Relaxed crystal structures

InReS3 (P-31m), relaxed in r2SCAN+rVV10:
{"group": "P-31m", "cell": {"a": 6.557, "c": 5.493}, "sites": [["In", "2c", "1/3", "2/3", 0], ["Re", "1a", 0, 0, 0], ["Re", "1b", 0, 0, 0.5], ["S", "6k", 0.3051, 0, 0.2479]]}

InReS3 (P-1), relaxed in r2SCAN+rVV10:
{"group": "P-1", "cell": {"a": 6.568, "b": 6.526, "c": 35.289, "alpha": 89.83, "beta": 91.39, "gamma": 121.05}, "sites": [["Re", "2i", 0.0621, 0.2498, 0.9987], ["Re", "2i", 0.5119, 0.2989, 0.0004], ["S", "2i", 0.345, 0.4107, 0.951], ["S", "2i", 0.8464, 0.4176, 0.962], ["S", "2i", 0.1903, 0.0809, 0.0438], ["S", "2i", 0.6888, 0.0891, 0.0333], ["Re", "2i", 0.7307, 0.1001, 0.1719], ["Re", "2i", 0.6066, 0.6005, 0.1747], ["Re", "2i", 0.1804, 0.149, 0.1736], ["Re", "2i", 0.1566, 0.5513, 0.1729], ["S", "2i", 1.0138, 0.2612, 0.1243], ["S", "2i", 0.3227, 0.4385, 0.2223], ["S", "2i", 0.5154, 0.2683, 0.1353], ["S", "2i", 0.8217, 0.4325, 0.2114], ["S", "2i", 0.8591, 0.9324, 0.2171], ["S", "2i", 0.4784, 0.7689, 0.1294], ["S", "2i", 0.3578, 0.9391, 0.2063], ["S", "2i", 0.9796, 0.761, 0.14], ["S", "2i", 0.3054, -0.0096, 0.3071], ["S", "2i", 0.6401, 0.6562, 0.3083], ["S", "2i", -0.0268, 0.3234, 0.3075], ["In", "2i", 0.6409, -0.0086, 0.3425], ["In", "2i", 0.3071, 0.3215, 0.3428], ["In", "2i", -0.0224, 0.6576, 0.3427], ["In", "2i", 0.6545, -0.0039, 0.4214], ["In", "2i", 0.3209, 0.3279, 0.4217], ["In", "2i", -0.0107, 0.6624, 0.4216], ["S", "2i", 0.3313, 0.0004, 0.4568], ["S", "2i", 0.6644, 0.6674, 0.4563], ["S", "2i", -0.0027, 0.3333, 0.4567]]}

InReS3 (R3), relaxed in r2SCAN+rVV10:
{"group": "R3", "cell": {"a": 12.637, "c": 16.043}, "sites": [["Re", "9b", 0.0447, 0.135, 0.0654], ["Re", "9b", 0.9544, 0.8637, 0.9332], ["S", "9b", 0.0876, 0.3148, 0.1551], ["S", "9b", 0.8967, 0.7126, 0.8278], ["S", "9b", 0.0795, 0.2468, 0.9396], ["S", "9b", 0.9174, 0.7497, 0.0603], ["S", "3a", 0, 0, 0.1832], ["S", "3a", 0, 0, 0.8167], ["In", "9b", 0.1996, 0.1779, 0.5018], ["S", "9b", 0.1877, 0.1881, 0.3396], ["S", "3a", 0, 0, 0.5561], ["In", "9b", 0.0015, 0.1809, 0.283]]}

InReS3 (P-1), relaxed in r2SCAN+rVV10:
{"group": "P-1", "cell": {"a": 6.69, "b": 9.314, "c": 7.247, "alpha": 91.93, "beta": 100.75, "gamma": 79.13}, "sites": [["Re", "2i", 0.8695, 0.1307, 0.0038], ["Re", "2i", 0.31, 0.12, 0.0073], ["S", "2i", 0.1535, 0.0397, 0.2401], ["S", "2i", 0.6513, 0.0647, 0.2093], ["S", "2i", 0.0228, 0.2588, 0.8017], ["S", "2i", 0.5219, 0.2427, 0.8271], ["S", "2i", 0.8326, 0.3587, 0.198], ["S", "2i", 0.3175, 0.3497, 0.1988], ["In", "1c", 0, 0.5, 0], ["In", "1e", 0.5, 0.5, 0], ["In", "2i", 0.3617, 0.6514, 0.4954]]}

InReS3 (I-4m2), relaxed in r2SCAN+rVV10:
{"group": "I-4m2", "cell": {"a": 6.701, "c": 19.819}, "sites": [["Re", "8i", 0.2111, 0, 0.0476], ["S", "8i", 0.2695, 0, 0.932], ["S", "8i", 0.2393, 0, 0.1775], ["S", "8i", 0.2717, 0, 0.4495], ["In", "8i", 0.2145, 0, 0.3209]]}

InReS3 (P-1), relaxed in r2SCAN+rVV10:
{"group": "P-1", "cell": {"a": 6.567, "b": 6.523, "c": 35.656, "alpha": 92.52, "beta": 90.48, "gamma": 121.03}, "sites": [["Re", "2i", 0.0619, 0.2494, 0.9985], ["Re", "2i", 0.512, 0.2989, 0.0003], ["S", "2i", 0.3431, 0.3981, 0.9514], ["S", "2i", 0.8449, 0.4073, 0.9622], ["S", "2i", 0.1931, 0.095, 0.0435], ["S", "2i", 0.6915, 0.0985, 0.0327], ["Re", "2i", 0.7226, 0.2995, 0.4127], ["Re", "2i", 0.5986, 0.8006, 0.4154], ["Re", "2i", 0.1727, 0.3491, 0.4145], ["Re", "2i", 0.1488, 0.7513, 0.4138], ["S", "2i", 0.0035, 0.4475, 0.3655], ["S", "2i", 0.3185, 0.6532, 0.4627], ["S", "2i", 0.5051, 0.457, 0.3763], ["S", "2i", 0.8162, 0.6429, 0.4518], ["S", "2i", 0.8535, 0.1439, 0.4575], ["S", "2i", 0.4676, -0.0442, 0.3706], ["S", "2i", 0.3517, 0.1488, 0.4471], ["S", "2i", 0.9694, 0.9517, 0.3814], ["S", "2i", 0.6464, 0.1802, 0.133], ["S", "2i", -0.02, 0.8461, 0.1338], ["S", "2i", 0.313, 0.5121, 0.1331], ["In", "2i", -0.0161, 0.1907, 0.168], ["In", "2i", 0.3191, 0.8564, 0.1679], ["In", "2i", 0.6498, 0.522, 0.1682], ["In", "2i", 0.0029, 0.2179, 0.2464], ["In", "2i", 0.3343, 0.8829, 0.246], ["In", "2i", 0.6692, 0.5523, 0.2463], ["S", "2i", 0.6786, 0.2315, 0.2806], ["S", "2i", 0.0148, 0.8994, 0.2812], ["S", "2i", 0.3475, 0.5666, 0.2811]]}

InReS3 (P-1), relaxed in r2SCAN+rVV10:
{"group": "P-1", "cell": {"a": 6.539, "b": 6.495, "c": 36.049, "alpha": 91.04, "beta": 90.36, "gamma": 121.09}, "sites": [["Re", "2i", 0.0618, 0.2495, 0.9987], ["Re", "2i", 0.5118, 0.2987, 0.0004], ["S", "2i", 0.3475, 0.4062, 0.9519], ["S", "2i", 0.8486, 0.414, 0.9626], ["S", "2i", 0.1882, 0.0847, 0.0431], ["S", "2i", 0.6869, 0.0921, 0.0328], ["Re", "2i", 0.7224, 0.1158, 0.1689], ["Re", "2i", 0.5986, 0.6163, 0.1713], ["Re", "2i", 0.1722, 0.1647, 0.1705], ["Re", "2i", 0.1484, 0.5672, 0.1698], ["S", "2i", 1.008, 0.2724, 0.122], ["S", "2i", 0.3131, 0.4601, 0.2182], ["S", "2i", 0.5088, 0.2797, 0.1327], ["S", "2i", 0.8116, 0.4515, 0.2075], ["S", "2i", 0.8486, 0.9507, 0.2131], ["S", "2i", 0.4721, 0.7814, 0.127], ["S", "2i", 0.3475, 0.9582, 0.2031], ["S", "2i", 0.9736, 0.774, 0.1373], ["In", "2i", 0.6429, 0.629, 0.3044], ["In", "2i", -0.037, 0.2942, 0.3039], ["S", "2i", -0.026, -0.0263, 0.3552], ["S", "2i", 0.3127, 0.6345, 0.3544], ["S", "2i", 0.6484, 0.3079, 0.3551], ["In", "2i", 0.6522, -0.0216, 0.3989], ["In", "2i", 0.3171, 0.3176, 0.3987], ["In", "2i", -0.0196, 0.6408, 0.3986], ["S", "2i", 0.3209, -0.0139, 0.4363], ["S", "2i", 0.6579, 0.6537, 0.4386], ["S", "2i", -0.009, 0.32, 0.4387], ["In", "2i", 0.3373, 0.6727, 0.4997]]}

InReS3 (P-1), relaxed in r2SCAN+rVV10:
{"group": "P-1", "cell": {"a": 6.439, "b": 6.524, "c": 23.689, "alpha": 82.16, "beta": 88.18, "gamma": 60.95}, "sites": [["In", "2i", 0.0257, 0.2668, 0.129], ["In", "2i", 0.3233, 0.8347, 0], ["In", "2i", 0.3441, 0.0081, 0.8873], ["In", "2i", 0.3856, 0.6277, 0.1133], ["Re", "2i", 0.0289, 0.5357, 0.3687], ["Re", "2i", 0.0953, 0.8418, 0.6268], ["Re", "2i", 0.455, 0.5606, 0.3703], ["Re", "2i", 0.4787, 0.1338, 0.3715], ["S", "2i", 0.0157, 0.2477, 0.0264], ["S", "2i", 0.0236, 0.6211, 0.1547], ["S", "2i", 0.1235, 0.7458, 0.428], ["S", "2i", 0.1602, 0.2063, 0.437], ["S", "2i", 0.1893, 0.0531, 0.6861], ["S", "2i", 0.226, 0.512, 0.6952], ["S", "2i", 0.2741, 0.973, 0.3214], ["S", "2i", 0.3084, 0.4501, 0.2971], ["S", "2i", 0.3194, 0.7341, 0.8243], ["S", "2i", 0.3409, 0.2785, 0.5793], ["S", "2i", 0.376, 0.7547, 0.5553], ["S", "2i", 0.377, 0.9161, 0.1766]]}

InS (C2/m), relaxed in r2SCAN+rVV10:
{"group": "C2/m", "cell": {"a": 6.717, "b": 11.663, "c": 10.889, "beta": 92.87}, "sites": [["In", "4g", 0, 0.1556, 0], ["In", "4i", 0.3354, 0, 0.7329], ["In", "8j", 0.1337, 0.1796, 0.2449], ["S", "4i", 0.2634, 0, 0.9516], ["S", "4i", 0.3126, 0, 0.3287], ["S", "8j", 0.1789, 0.1701, 0.6304]]}
